Relaxed structures from a DFT study of an O vacancy near the interface of SiO2 on Si0.75Ge0.25(001) strained to Si

They can include metastable forms and reference structures, such as a clean host or a free molecule. Learned potentials proposed many of the starting structures, and made any amorphous part.

A reaction's end (Ge20H8O68Si113), relaxed in r2SCAN:
209
Lattice="10.8886 0 0 0 10.8886 0 0.5327 0.1803 30.2467" pbc="T T T"
O 8.32 2.727 0.243
O 2.807 8.216 0.152
Si 4.396 4.128 0.629
Si 1.652 7.117 0.593
Si 3.925 9.34 0.631
Si 1.275 1.3 0.707
Si 9.137 9.122 0.743
Si 7.243 1.583 0.758
Si 9.436 3.797 0.83
Si 7.444 7.399 0.755
Si 2.809 5.432 1.842
Si 5.573 8.225 1.941
Si 2.816 0.06 1.971
Si 5.674 2.786 2.049
Si 8.312 5.544 1.96
Si 0.089 8.22 1.962
Si 8.284 10.869 2.091
Si 0.038 2.627 2.175
Si 4.205 1.425 3.324
Si 1.493 4.092 3.315
Si 4.195 6.796 3.257
Si 1.459 9.574 3.34
Si 6.989 4.172 3.391
Si 9.689 6.825 3.37
Si 6.844 9.573 3.407
Si 9.603 1.299 3.518
Si 2.868 2.783 4.71
Ge 5.525 5.468 4.741
Si 2.86 8.194 4.651
Si 8.289 8.207 4.707
Ge 5.5 0.045 4.788
Si 8.3 2.779 4.777
Ge 0.129 5.433 4.755
Ge 0.116 10.842 4.839
Ge 1.51 1.418 6.149
Ge 1.521 6.86 6.126
Ge 6.935 6.862 6.143
Si 4.143 9.524 6.138
Ge 6.92 1.435 6.176
Si 4.182 4.103 6.156
Si 9.651 4.083 6.176
Si 9.601 9.498 6.188
Si 2.854 5.473 7.534
Si 8.293 5.453 7.522
Si 5.533 8.218 7.524
Si 10.993 8.179 7.535
Si 2.836 10.899 7.533
Si 8.284 10.908 7.541
Si 11.003 2.749 7.554
Si 5.538 2.783 7.553
Si 4.175 1.407 8.877
Si 9.627 1.392 8.914
Si 1.501 4.096 8.889
Si 6.94 4.108 8.908
Si 9.637 6.817 8.884
Si 4.187 6.857 8.903
Si 1.467 9.543 8.892
Si 6.906 9.56 8.89
Si 8.277 8.188 10.223
Si 2.868 2.771 10.271
Si 8.289 2.759 10.298
Ge 10.988 5.425 10.269
Ge 5.548 5.465 10.285
Si 2.845 8.232 10.278
Ge 5.524 10.938 10.271
Ge 10.986 10.893 10.301
Si 9.577 9.508 11.642
Ge 1.525 1.411 11.689
Ge 6.879 1.438 11.725
Si 4.209 4.091 11.702
Si 9.649 4.075 11.705
Ge 1.502 6.817 11.662
Ge 6.939 6.861 11.693
Si 4.168 9.6 11.687
Si 10.923 8.136 12.983
Si 5.546 8.276 13.026
Si 8.217 10.849 13.013
Si 11.037 2.751 13.078
Si 8.278 5.421 13.059
Si 2.902 5.466 13.065
Si 2.879 10.96 13.131
Si 5.516 2.805 13.187
Si 9.589 1.327 14.282
Si 1.424 9.488 14.257
Si 1.564 4.109 14.431
Si 9.578 6.811 14.404
Si 4.228 6.929 14.383
Si 6.943 4.159 14.532
Si 6.866 9.568 14.477
Si 4.172 1.464 14.624
Si 10.917 10.77 15.554
Ge 10.986 5.452 15.725
Si 2.769 8.233 15.677
Si 8.323 2.652 15.754
Si 8.261 8.18 15.778
Ge 5.703 5.781 15.858
Si 3.012 3.044 16.024
Ge 5.587 10.97 15.994
O 1.071 0.891 16.323
Si 10.061 3.651 16.945
Si 1.661 6.656 16.985
Si 9.501 9.657 17.025
Si 3.965 9.607 17.123
Si 4.516 4.352 17.211
H 2.703 5.635 17.219
Si 7.404 1.094 17.281
Si 0.764 2.024 17.441
O 2.257 2.672 17.488
Ge 6.973 7.128 17.509
O 8.447 10.771 17.589
O 5.771 3.407 17.72
H 3.05 10.497 17.894
H 9.711 4.061 18.313
O 10.092 8.909 18.359
H 3.946 4.864 18.48
O 1.158 7.145 18.465
Si 5.378 8.531 18.603
O 11.125 1.246 18.758
O 7.275 1.768 18.783
Si 6.628 3.226 19.072
O 9.636 6.414 19.243
Si 10.694 7.649 19.181
O 7.718 4.412 19.284
Si 8.065 6.002 19.413
O 5.992 9.824 19.439
O 4.762 7.523 19.755
Si 10.884 1.271 20.352
O 5.684 3.226 20.367
O 11.104 8.159 20.657
O 9.311 1.204 20.759
O 4.678 0.834 20.873
O 0.625 2.651 20.875
Si 5.646 10.432 20.907
O 7.731 6.4 20.964
O 0.691 10.816 20.957
O 3.205 2.975 21.19
Si 4.688 2.391 21.324
Si 4.548 7.706 21.357
O 1.571 5.005 21.603
Si 10.941 9.466 21.594
O 7.02 10.904 21.594
O 3.024 7.301 21.707
O 4.886 9.252 21.731
Si 8.585 0.237 21.845
Si 1.746 3.383 21.765
O 9.345 9.696 21.804
O 5.51 6.737 22.215
Si 7.006 6.164 22.399
Si 2.308 6.108 22.531
O 5.25 2.565 22.834
O 6.984 4.593 22.816
O 0.769 9.212 23.011
O 8.763 0.897 23.3
O 1.494 2.864 23.271
O 3.448 5.273 23.322
O 1.316 6.729 23.638
O 7.697 6.994 23.606
Si 6.199 3.511 23.745
H 1.946 3.274 24.016
Si 0.65 8.1 24.173
O 10.005 7.788 24.488
O 7.194 2.56 24.587
Si 8.075 1.208 24.718
O 5.311 4.328 24.827
Si 3.91 5.122 24.853
Si 8.574 7.248 24.941
O 7.153 10.823 25.157
O 2.731 4.222 25.522
O 4.062 6.567 25.546
O 1.356 8.64 25.503
O 8.723 5.84 25.746
O 9.282 1.471 25.76
O 7.941 8.388 25.913
O 5.419 8.843 25.945
H 2.833 10.61 26.096
Si 6.861 9.574 26.156
O 0.742 2.71 26.374
Si 4.531 7.667 26.642
Si 2.137 9.45 26.662
Si 2.019 3.59 26.829
Si 10.14 2.261 26.869
O 9.352 3.64 27.221
Si 8.964 5.219 27.223
O 3.23 8.396 27.276
O 3.105 2.647 27.56
O 5.281 4.18 27.636
O 6.905 10.199 27.657
O 1.613 4.81 27.798
O 5.391 6.857 27.761
O 1.082 9.975 27.776
O 10.173 6.064 27.926
O 5.36 1.474 27.961
O 10.343 1.213 28.096
O 7.595 5.389 28.056
Si 4.557 2.848 28.237
Si 6.012 5.469 28.325
Si 6.138 0.262 28.719
Si 0.573 5.56 28.78
Si 11.016 10.792 28.795
O 9.906 9.776 29.41
O 1.379 6.76 29.502
O 5.083 10.233 29.538
H 7.69 7.351 29.566
O 7.209 0.966 29.696
O 4.408 3.146 29.825
O 10.911 4.484 29.845
O 5.756 5.385 29.931
H 2.334 2.434 29.974
O 0.959 0.369 30.096
